Relaxed surfaces of Ca2MnCoN2 (P42/mnm)

Miller indices refer to the conventional cell with roughly a = 5.2 Å, c = 6.8 Å. A slab's termination, or an adsorbate's site, needn't be the most stable one. Unless it was free, the lattice is the bulk crystal's, which may come from another functional.

A (112) slab (20 Ca, 10 Co, 10 Mn and 20 N atoms, net moment 1 μB), relaxed in r2SCAN:
60
Lattice="7.3153 0 0 0 10.0619 0 0 0 27.5243" pbc="T T F"
Ca 1.909 0.222 8.543
Ca 5.406 0.222 8.543
Mn 3.658 2.684 8.718
Ca 1.813 5.06 8.728
Ca 5.502 5.06 8.728
N 1.786 2.655 8.821
N 5.529 2.655 8.821
N 0 9.294 8.795
Co 0 2.688 8.924
Mn 3.658 7.601 8.868
Co 0 7.591 9.137
N 0 6.036 9.981
N 3.658 6.097 10.026
Mn 0 9.686 10.772
N 1.874 9.819 11.117
Co 3.658 9.784 11.073
N 5.442 9.819 11.117
Mn 0 4.662 11.22
Ca 1.837 2.259 11.294
Ca 5.479 2.259 11.294
Co 3.658 4.79 11.288
Ca 1.829 7.264 11.298
Ca 5.486 7.264 11.298
N 3.658 3.477 12.519
N 0 3.393 12.574
Ca 1.796 9.658 13.657
Ca 5.519 9.658 13.657
Co 0 2.084 13.762
Mn 3.658 2.084 13.762
Co 0 7.115 13.762
N 1.785 7.115 13.762
Mn 3.658 7.115 13.762
N 5.531 7.115 13.762
Ca 1.796 4.572 13.867
Ca 5.519 4.572 13.867
N 0 0.775 14.95
N 3.658 0.692 15.005
Ca 1.837 1.909 16.23
Ca 5.479 1.909 16.23
Ca 1.829 6.966 16.227
Ca 5.486 6.966 16.227
Co 3.658 9.44 16.236
Mn 0 9.568 16.305
N 1.874 4.411 16.407
N 5.442 4.411 16.407
Co 3.658 4.447 16.452
Mn 0 4.545 16.752
N 3.658 8.133 17.499
N 0 8.194 17.543
Co 0 6.639 18.388
Co 0 1.48 18.6
N 1.786 1.513 18.703
N 5.529 1.513 18.703
N 0 4.936 18.729
Mn 3.658 6.629 18.656
Mn 3.658 1.485 18.806
Ca 1.813 9.17 18.796
Ca 5.502 9.17 18.796
Ca 1.909 3.946 18.981
Ca 5.406 3.946 18.981

A (112) slab (20 Ca, 10 Co, 10 Mn and 20 N atoms, net moment 1.3 μB), relaxed in r2SCAN with the first 24 atoms held:
60
Lattice="7.3153 0 0 0 10.0619 0 0 0 26.3474" pbc="T T F"
Ca 1.829 2.228 11.303
Ca 5.486 2.228 11.303
Mn 0 4.743 11.303
Co 3.658 4.743 11.303
Ca 1.829 7.259 11.303
Ca 5.486 7.259 11.303
Mn 0 9.774 11.303
N 1.867 9.774 11.303
Co 3.658 9.774 11.303
N 5.448 9.774 11.303
N 3.658 3.442 12.533
N 0 3.386 12.585
Co 0 2.084 13.815
Mn 3.658 2.084 13.815
Ca 1.829 4.6 13.815
Ca 5.486 4.6 13.815
Co 0 7.115 13.815
N 1.791 7.115 13.815
Mn 3.658 7.115 13.815
N 5.525 7.115 13.815
Ca 1.829 9.631 13.815
Ca 5.486 9.631 13.815
N 0 0.782 15.044
N 3.658 0.727 15.097
N 3.658 9.017 7.964
N 0 8.99 8.176
Ca 1.833 0.118 8.554
Ca 5.483 0.118 8.554
Mn 3.658 2.677 8.812
Ca 1.801 5.047 8.786
Ca 5.514 5.047 8.786
Mn 3.658 7.552 8.822
N 1.782 2.638 8.88
N 5.533 2.638 8.88
Co 0 2.682 8.976
Co 0 7.604 9.092
N 3.658 6.035 10.063
N 0 6.085 10.062
Ca 1.828 1.928 16.295
Ca 5.488 1.928 16.295
Ca 1.817 6.97 16.289
Ca 5.499 6.97 16.289
Co 3.658 9.479 16.334
N 1.869 4.449 16.416
N 5.446 4.449 16.416
Mn 0 9.543 16.373
Mn 0 4.535 16.505
Co 3.658 4.491 16.462
N 0 8.167 17.638
N 3.658 8.172 17.591
Co 0 6.621 18.614
Co 0 1.594 18.703
Mn 3.658 6.633 18.7
N 1.786 1.617 18.787
N 5.53 1.617 18.787
Ca 1.801 9.224 18.83
Ca 5.514 9.224 18.83
Mn 3.658 1.599 18.892
Ca 1.799 4.073 18.875
Ca 5.517 4.073 18.875

A (103) slab (20 Ca, 10 Co, 10 Mn and 20 N atoms), relaxed in r2SCAN with the first 22 atoms held:
60
Lattice="5.1727 0 0 0 16.9865 0 0 0 25.5389" pbc="T T F"
N 3.907 0.248 11.181
Ca 0 4.47 11.192
N 3.852 8.741 11.181
Ca 2.586 12.963 11.192
Mn 0 7.535 11.718
Mn 2.586 16.029 11.718
Ca 2.586 2.107 12.243
Ca 0 10.601 12.243
N 1.32 6.329 12.254
N 1.266 14.822 12.254
Co 2.586 5.173 12.769
Co 0 13.666 12.769
N 3.852 4.016 13.284
Ca 2.586 8.238 13.295
N 3.907 12.509 13.284
Ca 0 16.731 13.295
Mn 0 2.81 13.821
Mn 2.586 11.303 13.821
Ca 0 5.875 14.347
Ca 2.586 14.368 14.347
N 1.32 1.604 14.358
N 1.266 10.097 14.358
Mn 0.065 14.246 7.711
Ca 4.985 2.944 7.993
Ca 2.563 11.754 8.016
N 1.205 15.647 8.243
Co 2.571 14.585 8.549
Co 5.153 5.79 8.824
N 3.833 4.668 8.933
N 3.912 13.479 9.015
Ca 2.388 0.525 9.1
Ca 0.026 9.205 9.146
Mn 2.337 3.714 9.249
Mn 0.047 12.215 9.496
N 0.499 7.149 9.744
N 1.149 2.497 10.003
N 1.402 11.061 10.049
Ca 2.716 6.77 10.132
Ca 5.141 15.365 10.286
Co 2.668 9.925 10.59
Co 5.133 1.395 10.665
Co 2.547 0.457 14.874
Co 0.082 8.914 14.949
Ca 2.554 3.473 15.253
Ca 0.13 12.069 15.407
N 3.989 7.778 15.49
N 3.735 16.341 15.537
N 3.086 11.69 15.796
Mn 2.634 6.624 16.043
Mn 4.922 15.124 16.291
Ca 4.974 1.326 16.438
Ca 2.613 9.634 16.392
N 1.327 5.359 16.524
N 1.247 14.171 16.606
Co 2.566 13.049 16.714
Co 5.158 4.254 16.99
N 3.792 3.191 17.295
Ca 5.15 7.084 17.523
Ca 2.398 15.895 17.546
Mn 2.653 4.592 17.828

A (101) slab (12 Ca, 6 Co, 6 Mn and 12 N atoms), relaxed in r2SCAN:
36
Lattice="5.1727 0 0 0 8.6304 0 0 0 27.442" pbc="T T F"
Co 0.182 2.977 8.193
Ca 2.85 4.361 8.272
Ca 4.908 8.527 8.537
N 3.834 2.118 8.626
N 4.02 6.381 8.801
Mn 0.215 5.329 9.293
Mn 2.311 1.471 9.396
N 1.175 0.433 10.512
N 1.442 4.659 10.534
Ca 2.613 6.936 10.565
Ca 5.073 2.581 10.792
Co 0.002 8.329 11.646
Co 2.571 3.995 11.709
Ca 0.005 5.378 12.613
N 3.898 7.556 12.629
Ca 2.532 1.052 12.678
N 3.813 3.248 12.762
Mn 2.56 6.718 13.636
Mn 5.147 2.452 13.812
N 1.227 5.924 14.687
N 1.312 1.616 14.82
Ca 2.591 3.794 14.836
Ca 5.118 8.12 14.77
Co 5.158 5.179 15.742
Co 2.588 0.845 15.803
Ca 2.487 6.591 16.656
N 3.762 0.109 16.937
Ca 0.027 2.236 16.884
N 4.028 4.514 16.916
Mn 4.898 7.701 18.052
Mn 2.801 3.844 18.156
N 1.434 2.792 18.648
N 1.248 7.055 18.822
Ca 2.322 0.646 18.911
Ca 0.264 4.812 19.175
Co 2.769 6.196 19.255

A (001) slab (16 Ca, 8 Co, 8 Mn and 16 N atoms), relaxed in r2SCAN:
48
Lattice="5.1727 0 0 0 10.3454 0 0 0 28.837" pbc="T T F"
Ca 2.545 0.206 7.641
Ca 0.116 7.687 7.613
N 1.356 9.066 9.148
Mn 5.103 0.002 9.163
Mn 0.041 5.137 9.203
N 3.994 6.601 9.244
Co 2.705 7.84 9.222
N 3.727 1.244 9.355
Co 2.499 2.546 9.518
N 1.308 3.822 9.454
Ca 5.105 2.551 10.927
Ca 2.629 5.243 10.865
Ca 0.045 7.785 11.004
Ca 2.533 10.308 11.044
Mn 2.536 2.613 12.589
Co 5.147 0.001 12.732
N 1.221 1.273 12.714
N 3.888 3.921 12.665
Co 5.17 5.168 12.712
N 1.275 6.426 12.689
Mn 2.595 7.744 12.735
N 3.899 9.073 12.729
Ca 2.541 0.005 14.441
Ca 5.127 2.582 14.397
Ca 2.597 5.169 14.395
Ca 0.01 7.763 14.444
N 3.807 1.314 16.125
Co 2.56 2.586 16.107
N 1.313 3.859 16.11
Mn 0.009 5.188 16.104
N 3.862 6.507 16.149
Co 2.583 7.764 16.126
N 1.301 9.012 16.173
Mn 5.122 10.32 16.25
Ca 5.119 2.625 17.795
Ca 2.632 5.148 17.834
Ca 2.519 0.036 17.911
Ca 0.042 7.69 17.974
Co 5.085 0.041 19.321
N 3.894 9.11 19.385
N 1.141 1.344 19.484
Co 0.118 5.092 19.616
N 1.408 6.332 19.594
Mn 2.627 7.796 19.636
Mn 2.516 2.586 19.676
N 3.942 3.867 19.69
Ca 5.131 2.381 21.197
Ca 2.702 5.246 21.225
